Relaxed point defects in Ta2Nb5Co6 (R-3m)

Each is one defect in a periodic cell, named by the atoms that it adds and removes. Nearby atoms may have rearranged, and its site needn't be the most stable one. Unless it was free, the lattice is the bulk crystal's, which may come from another functional.

Na in place of one Ta atom (Co24NaNb20Ta7, net moment 0.4 μB), relaxed in r2SCAN:
52
Lattice="4.8631 -8.4231 0 5.1052 8.5629 -0.0118 4.933 -2.7673 8.7991" pbc="T T T"
Nb 2.441 -4.206 0.003
Nb 4.985 0.072 -0.006
Nb 2.555 4.281 -0.006
Nb 4.906 -5.598 0.293
Nb 2.468 -1.375 0.293
Nb 7.46 -1.308 0.289
Nb 5.028 2.903 0.363
Co 6.129 -7.692 2.052
Co 7.36 -5.596 2.072
Co 3.714 -3.471 2.067
Co 6.142 -3.44 2.079
Co 8.676 -3.371 2.055
Co 4.955 -1.384 2.079
Co 9.948 -1.299 2.066
Co 3.697 0.749 2.072
Co 6.282 0.776 2.055
Co 8.712 0.842 2.066
Co 7.535 2.89 2.065
Co 6.27 5.081 2.065
Ta 7.457 -1.31 3.048
Ta 4.904 -5.594 3.056
Ta 2.47 -1.379 3.056
Na 5.015 2.895 3.129
Nb 7.327 -7.001 4.429
Nb 7.384 -4.124 4.368
Nb 4.935 -2.766 4.427
Nb 9.914 -2.652 4.426
Nb 4.984 0.034 4.368
Nb 9.968 0.14 4.36
Nb 7.523 1.488 4.426
Nb 7.569 4.37 4.355
Ta 7.447 -1.316 5.723
Ta 12.426 -1.247 5.714
Ta 9.996 2.961 5.714
Ta 9.872 -5.531 5.837
Co 8.632 -7.678 6.7
Co 7.393 -5.531 6.7
Co 6.203 -3.471 6.708
Co 8.646 -3.438 6.709
Co 11.188 -3.402 6.691
Co 4.959 -1.316 6.708
Co 9.941 -1.238 6.725
Co 6.209 0.784 6.709
Co 8.761 0.805 6.725
Co 11.193 0.847 6.745
Co 7.511 2.967 6.691
Co 8.761 5.058 6.714
Nb 9.876 -5.529 8.506
Nb 7.451 -1.314 8.475
Nb 12.422 -1.24 8.469
Nb 10 2.955 8.469
Nb 4.93 -2.769 8.784

Na in place of one Nb atom (Co24NaNb19Ta8, net moment 0.5 μB), relaxed in r2SCAN:
52
Lattice="4.8631 -8.4231 0 5.1052 8.5629 -0.0118 4.933 -2.7673 8.7991" pbc="T T T"
Nb 4.994 0.076 -0.005
Nb 9.969 0.14 0.01
Nb 2.563 4.287 -0.005
Nb 7.534 4.35 -0.001
Nb 4.906 -5.59 0.33
Nb 2.475 -1.38 0.33
Nb 7.463 -1.307 0.328
Na 5.035 2.907 0.302
Co 6.141 -7.685 2.079
Co 7.382 -5.593 2.085
Co 3.71 -3.473 2.064
Co 6.152 -3.435 2.074
Co 8.683 -3.382 2.067
Co 4.965 -1.378 2.074
Co 9.947 -1.316 2.076
Co 3.711 0.766 2.085
Co 6.276 0.788 2.067
Co 8.697 0.849 2.076
Co 7.534 2.901 2.08
Co 6.279 5.074 2.08
Ta 4.911 -5.581 3.075
Ta 2.486 -1.38 3.075
Ta 7.458 -1.31 3.073
Ta 5.035 2.907 3.05
Nb 9.971 0.141 4.324
Nb 7.371 -6.975 4.444
Nb 7.427 -4.143 4.374
Nb 4.941 -2.763 4.432
Nb 9.922 -2.703 4.426
Nb 4.989 0.08 4.374
Nb 7.483 1.521 4.426
Nb 7.538 4.352 4.372
Ta 9.886 -5.523 5.728
Ta 7.44 -1.32 5.739
Ta 12.437 -1.256 5.721
Ta 9.994 2.975 5.722
Co 8.642 -7.68 6.727
Co 7.396 -5.522 6.727
Co 6.206 -3.472 6.725
Co 8.645 -3.425 6.744
Co 11.191 -3.393 6.718
Co 4.959 -1.313 6.725
Co 9.949 -1.238 6.655
Co 6.219 0.776 6.744
Co 8.765 0.811 6.655
Co 11.203 0.853 6.667
Co 7.52 2.964 6.718
Co 8.763 5.059 6.729
Nb 9.88 -5.527 8.457
Nb 7.422 -1.331 8.492
Nb 12.459 -1.257 8.458
Nb 10.004 2.995 8.458

Na in place of one Co atom (Co23NaNb20Ta8, net moment 1.2 μB), relaxed in r2SCAN:
52
Lattice="4.8631 -8.4231 0 5.1052 8.5629 -0.0118 4.933 -2.7673 8.7991" pbc="T T T"
Nb 7.415 -4.142 -0.002
Nb 4.917 -5.584 0.334
Nb 2.471 -1.381 0.325
Nb 7.47 -1.335 0.295
Nb 5.011 2.925 0.295
Co 6.151 -7.684 2.067
Co 7.388 -5.595 2.067
Co 3.715 -3.466 2.067
Co 6.143 -3.439 2.067
Co 8.695 -3.403 2.064
Co 4.941 -1.416 2.072
Co 9.956 -1.306 2.065
Co 3.676 0.776 2.072
Na 6.279 0.816 2.074
Co 8.763 0.853 2.085
Co 7.552 2.951 2.085
Co 6.278 5.064 2.065
Ta 4.933 -5.575 3.082
Ta 2.472 -1.381 3.073
Ta 7.522 -1.423 3.083
Ta 4.961 3.013 3.083
Nb 7.361 -6.972 4.433
Nb 7.404 -4.149 4.37
Nb 4.937 -2.774 4.433
Nb 9.93 -2.69 4.44
Nb 4.925 0.036 4.442
Nb 9.982 0.143 4.362
Nb 7.546 4.362 4.362
Nb 7.541 1.546 4.524
Ta 9.884 -5.537 5.714
Ta 7.441 -1.306 5.715
Ta 12.414 -1.256 5.705
Ta 10.014 2.974 5.725
Co 8.634 -7.678 6.726
Co 7.397 -5.525 6.712
Co 6.208 -3.466 6.712
Co 8.642 -3.434 6.726
Co 11.193 -3.406 6.709
Co 4.963 -1.318 6.726
Co 9.941 -1.238 6.709
Co 6.204 0.774 6.745
Co 8.764 0.809 6.717
Co 11.198 0.852 6.721
Co 7.514 2.974 6.716
Co 8.768 5.06 6.721
Nb 12.477 -1.22 8.382
Nb 9.877 -5.527 8.453
Nb 7.447 -1.317 8.453
Nb 9.995 2.963 8.469
Nb 9.883 -2.717 8.738
Nb 7.37 -6.966 8.797
Nb 4.946 -2.769 8.797
